Relaxed structures: P6/mmm ScB2(11-20) on Pmc21 AlGaN2(100) [wurtzite (11-20)]

3 cells of ScB2(11-20) on 2 of AlGaN2(100), with [1-100] along [010]; the film is strained by −0.2% and −3.9% in the plane and +0.6% along its normal. The learned potential PET-MAD placed the film on the substrate, for up to three pairs of terminations. DFT then relaxed up to 6 Å on each side of the interface, with the rest of the substrate held and the rest of the film rigid, and the same atoms of each slab alone.

The strained slab of P6/mmm ScB2(11-20) alone (48 B and 24 Sc atoms), relaxed in r2SCAN+rVV10:
72
Lattice="0 5.4351 0 -10.1755 0 0 0 0 25.6" pbc="T T F"
Sc -7.16 2.83 7.121
Sc -3.768 2.83 7.121
Sc -0.376 2.83 7.121
B -8.856 0.932 7.409
B -5.464 0.932 7.409
B -2.072 0.932 7.409
B -8.856 4.729 7.409
B -5.464 4.729 7.409
B -2.072 4.729 7.409
B -8.856 1.947 8.815
B -5.464 1.947 8.815
B -2.072 1.947 8.815
B -8.856 3.713 8.815
B -5.464 3.713 8.815
B -2.072 3.713 8.815
Sc -7.16 0.113 8.884
Sc -3.768 0.113 8.884
Sc -0.377 0.113 8.884
B -8.856 1.023 10.437
B -5.464 1.023 10.437
B -2.072 1.023 10.437
Sc -7.16 2.831 10.395
Sc -3.768 2.831 10.395
Sc -0.377 2.831 10.395
B -8.856 4.638 10.437
B -5.464 4.638 10.437
B -2.072 4.638 10.437
Sc -7.16 0.113 11.995
Sc -3.768 0.113 11.995
Sc -0.377 0.113 11.995
B -8.856 1.932 12.006
B -5.464 1.932 12.006
B -2.072 1.932 12.006
B -8.856 3.729 12.006
B -5.464 3.729 12.006
B -2.072 3.729 12.006
B -8.856 1.018 13.585
B -5.464 1.018 13.585
B -2.073 1.018 13.585
Sc -7.16 2.83 13.584
Sc -3.768 2.83 13.584
Sc -0.377 2.83 13.584
B -8.856 4.643 13.585
B -5.465 4.643 13.585
B -2.073 4.643 13.585
B -8.856 1.921 15.14
B -5.464 1.921 15.14
B -2.072 1.921 15.14
B -8.857 3.74 15.141
B -5.465 3.74 15.141
B -2.073 3.74 15.141
Sc -7.159 0.114 15.168
Sc -3.767 0.114 15.168
Sc -0.376 0.114 15.168
Sc -7.159 2.831 16.67
Sc -3.767 2.831 16.67
Sc -0.376 2.831 16.67
B -8.856 0.997 16.758
B -5.464 0.997 16.758
B -2.072 0.997 16.758
B -8.857 4.662 16.757
B -5.465 4.662 16.757
B -2.074 4.662 16.757
B -8.855 2.016 18.148
B -5.463 2.016 18.148
B -2.071 2.016 18.148
B -8.856 3.644 18.149
B -5.464 3.644 18.149
B -2.072 3.644 18.149
Sc -7.157 0.112 18.402
Sc -3.765 0.112 18.402
Sc -0.373 0.112 18.402

The interface (24 Al, 48 B, 24 Ga, 48 N and 24 Sc atoms), relaxed in r2SCAN+rVV10:
168
Lattice="0 5.4351 0 -10.1755 0 0 0 0 43.2" pbc="T T F"
N -9.56 0.947 6.599
N -4.472 0.947 6.599
N -7.017 4.485 6.599
N -1.93 4.485 6.599
Ga -7.752 0.736 6.779
Ga -2.664 0.736 6.779
Ga -5.208 4.695 6.779
Ga -0.12 4.695 6.779
Al -10.172 1.836 8.107
N -6.972 1.845 8.132
Al -5.084 1.836 8.107
N -1.884 1.845 8.132
N -9.519 3.588 8.133
Al -7.631 3.597 8.106
N -4.431 3.588 8.133
Al -2.543 3.597 8.106
Ga -7.635 0.906 9.732
Ga -2.547 0.906 9.732
N -9.597 0.953 9.709
N -4.509 0.953 9.709
N -7.054 4.481 9.708
Ga -5.092 4.528 9.733
N -1.966 4.481 9.708
Ga -0.004 4.528 9.733
N -6.981 1.85 11.282
Al -5.09 1.818 11.284
N -1.894 1.85 11.282
Al -0.002 1.818 11.284
N -9.526 3.585 11.282
Al -7.634 3.617 11.283
N -4.438 3.585 11.282
Al -2.546 3.617 11.283
N -9.595 0.944 12.851
Ga -7.634 0.915 12.851
N -4.507 0.944 12.851
Ga -2.546 0.915 12.851
N -7.051 4.491 12.851
Ga -5.09 4.52 12.851
N -1.963 4.491 12.851
Ga -0.002 4.52 12.851
Al -5.088 1.816 14.422
Al 0 1.816 14.422
N -6.976 1.854 14.422
N -1.889 1.854 14.422
N -9.52 3.581 14.422
Al -7.632 3.619 14.422
N -4.433 3.581 14.422
Al -2.544 3.619 14.422
N -9.595 0.944 15.993
Ga -7.634 0.915 15.993
N -4.507 0.944 15.993
Ga -2.546 0.915 15.993
N -7.051 4.491 15.993
Ga -5.09 4.52 15.993
N -1.963 4.491 15.993
Ga -0.002 4.52 15.993
Al -5.088 1.816 17.564
Al 0 1.816 17.564
N -6.976 1.854 17.564
N -1.889 1.854 17.564
N -9.52 3.581 17.564
Al -7.632 3.619 17.564
N -4.433 3.581 17.564
Al -2.544 3.619 17.564
Ga -7.637 0.9 19.1
N -4.49 0.943 19.123
Ga -2.539 0.905 19.146
N -9.597 0.95 19.128
Ga -10.174 4.527 19.144
N -7.047 4.486 19.125
Ga -5.087 4.525 19.141
N -1.957 4.479 19.144
N -6.962 1.83 20.623
Al -5.073 1.831 20.684
N -1.895 1.822 20.744
Al -0.012 1.85 20.688
N -9.521 3.616 20.738
Al -7.621 3.587 20.692
N -4.431 3.607 20.728
Al -2.542 3.594 20.715
Ga -7.671 0.846 22.142
N -9.612 1.015 22.242
N -4.431 0.982 22.25
N -7.035 4.45 22.249
Ga -2.498 0.841 22.341
N -1.943 4.409 22.305
Ga -10.156 4.601 22.315
Ga -5.106 4.591 22.292
N -6.966 1.715 23.593
Al -5.15 1.918 23.721
Al -10.014 2.007 23.842
Al -7.503 3.43 23.831
Al -2.538 3.476 23.865
N -9.413 3.808 23.93
N -4.476 3.752 23.936
N -1.765 1.665 24.005
Sc -7.1 0.329 25.368
B -5.342 3.583 25.399
Sc -3.69 0.047 25.528
B -8.975 3.554 25.537
Sc -0.4 5.405 25.512
B -2.014 2.016 25.601
B -9.022 1.836 25.71
B -5.226 1.851 25.758
B -2.019 3.708 25.811
Sc -7.122 2.836 26.992
B -8.85 4.606 27.033
B -5.381 4.618 27.025
B -8.834 0.946 27.125
B -5.405 0.959 27.145
B -2.029 0.975 27.093
Sc -3.709 2.801 27.21
Sc -0.358 2.783 27.234
B -2.03 4.631 27.201
Sc -7.121 0.052 28.649
Sc -3.736 0.07 28.713
Sc -0.327 0.071 28.708
B -8.799 1.866 28.699
B -5.442 1.872 28.702
B -2.033 1.884 28.713
B -8.797 3.675 28.664
B -5.438 3.678 28.66
B -2.037 3.711 28.753
B -8.807 0.971 30.27
B -5.431 0.974 30.272
B -2.036 0.967 30.28
Sc -7.12 2.786 30.262
Sc -3.738 2.789 30.285
Sc -0.327 2.786 30.284
B -8.799 4.603 30.258
B -5.441 4.606 30.256
B -2.034 4.602 30.3
Sc -7.12 0.068 31.853
Sc -3.728 0.068 31.853
Sc -0.336 0.068 31.853
B -8.816 1.881 31.853
B -5.424 1.881 31.853
B -2.032 1.881 31.853
B -8.816 3.691 31.853
B -5.424 3.691 31.853
B -2.032 3.691 31.853
B -8.816 0.978 33.409
B -5.425 0.978 33.409
B -2.033 0.978 33.409
Sc -7.119 2.787 33.436
Sc -3.727 2.787 33.436
Sc -0.335 2.787 33.436
B -8.816 4.594 33.408
B -5.424 4.594 33.408
B -2.032 4.594 33.408
Sc -7.119 0.069 34.939
Sc -3.727 0.069 34.939
Sc -0.335 0.069 34.939
B -8.817 1.9 35.025
B -5.425 1.9 35.025
B -2.033 1.9 35.025
B -8.815 3.67 35.026
B -5.423 3.67 35.026
B -2.032 3.67 35.026
B -8.815 0.882 36.418
B -5.424 0.882 36.418
B -2.032 0.882 36.418
B -8.815 4.689 36.416
B -5.423 4.689 36.416
B -2.031 4.689 36.416
Sc -7.117 2.785 36.67
Sc -3.725 2.785 36.67
Sc -0.333 2.785 36.67
